Relaxed structures: SrHfV2O8

In SrHfV2O8, a fraction x of the V atoms was replaced by Nb. Every composition used one cell of 12 atoms with 2 of these sites, and the atoms and the lattice relaxed.

SrHfV2O8 (C2/m), relaxed in HSE12s+SOC:
{"group": "C2/m", "cell": {"a": 8.833, "b": 5.691, "c": 7.324, "beta": 90.27}, "sites": [["Hf", "2c", 0, 0, 0.5], ["O", "4i", 0.2159, 0.5, 0.0722], ["O", "4i", 0.2253, 0, 0.5662], ["O", "8j", 0.0328, 0.2463, 0.2939], ["Sr", "2a", 0, 0, 0], ["V", "4i", 0.1401, 0.5, 0.2725]]}

SrHfNbVO8 (Cm), relaxed in PBEsol:
{"group": "Cm", "cell": {"a": 8.923, "b": 5.894, "c": 7.262, "beta": 90.31}, "sites": [["Hf", "2a", 0.0025, 0, 0.5011], ["Nb", "2a", 0.3626, 0, 0.2747], ["O", "2a", 0.2115, 0.5, 0.9358], ["O", "2a", 0.2269, 0, 0.4626], ["O", "2a", 0.2684, 0, 0.0583], ["O", "2a", 0.2776, 0.5, 0.5695], ["O", "4b", 0.0311, 0.2502, 0.7023], ["O", "4b", 0.4769, 0.2686, 0.2871], ["Sr", "2a", 0.4969, 0.5, 0.9912], ["V", "2a", 0.1378, 0.5, 0.7279]]}

SrHfNbVO8 (Cm), relaxed in r2SCAN:
{"group": "Cm", "cell": {"a": 8.876, "b": 5.912, "c": 7.314, "beta": 90.35}, "sites": [["Hf", "2a", 0.0024, 0, 0.4982], ["Nb", "2a", 0.3655, 0, 0.7252], ["O", "2a", 0.2076, 0.5, 0.0668], ["O", "2a", 0.2283, 0, 0.5373], ["O", "2a", 0.2739, 0, 0.9409], ["O", "2a", 0.2745, 0.5, 0.4328], ["O", "4b", 0.0282, 0.2505, 0.298], ["O", "4b", 0.4794, 0.2687, 0.711], ["Sr", "2a", 0.4979, 0.5, 0.0081], ["V", "2a", 0.1348, 0.5, 0.2728]]}

SrHfNbVO8 (Cm), relaxed in HSE12s+SOC:
{"group": "Cm", "cell": {"a": 8.985, "b": 5.869, "c": 7.304, "beta": 90.56}, "sites": [["Hf", "2a", 0.0025, 0, 0.5021], ["Nb", "2a", 0.3594, 0, 0.2744], ["O", "2a", 0.2113, 0.5, 0.9314], ["O", "2a", 0.2233, 0, 0.4555], ["O", "2a", 0.2684, 0, 0.0604], ["O", "2a", 0.2803, 0.5, 0.5755], ["O", "4b", 0.0358, 0.2523, 0.7008], ["O", "4b", 0.472, 0.2675, 0.2901], ["Sr", "2a", 0.498, 0.5, 0.9916], ["V", "2a", 0.1412, 0.5, 0.7273]]}

SrHfNb2O8 (C2/m), relaxed in PBEsol:
{"group": "C2/m", "cell": {"a": 9.097, "b": 6.028, "c": 7.266, "beta": 90.67}, "sites": [["Hf", "2c", 0, 0, 0.5], ["Nb", "4i", 0.1388, 0.5, 0.7245], ["O", "4i", 0.2217, 0, 0.4555], ["O", "4i", 0.2286, 0.5, 0.9429], ["O", "8j", 0.0257, 0.2366, 0.7079], ["Sr", "2a", 0, 0, 0]]}

SrHfNb2O8 (C2/m), relaxed in r2SCAN:
{"group": "C2/m", "cell": {"a": 9.039, "b": 6.056, "c": 7.313, "beta": 90.03}, "sites": [["Hf", "2c", 0, 0, 0.5], ["Nb", "4i", 0.1356, 0.5, 0.7249], ["O", "4i", 0.2234, 0.5, 0.9425], ["O", "4i", 0.2238, 0, 0.4558], ["O", "8j", 0.0231, 0.2364, 0.7068], ["Sr", "2a", 0, 0, 0]]}

SrHfNb2O8 (C2/m), relaxed in HSE12s+SOC:
{"group": "C2/m", "cell": {"a": 9.192, "b": 6.003, "c": 7.309, "beta": 91.11}, "sites": [["Hf", "2c", 0, 0, 0.5], ["Nb", "4i", 0.1432, 0.5, 0.7247], ["O", "4i", 0.2175, 0, 0.4482], ["O", "4i", 0.2299, 0.5, 0.9405], ["O", "8j", 0.0312, 0.2384, 0.7055], ["Sr", "2a", 0, 0, 0]]}
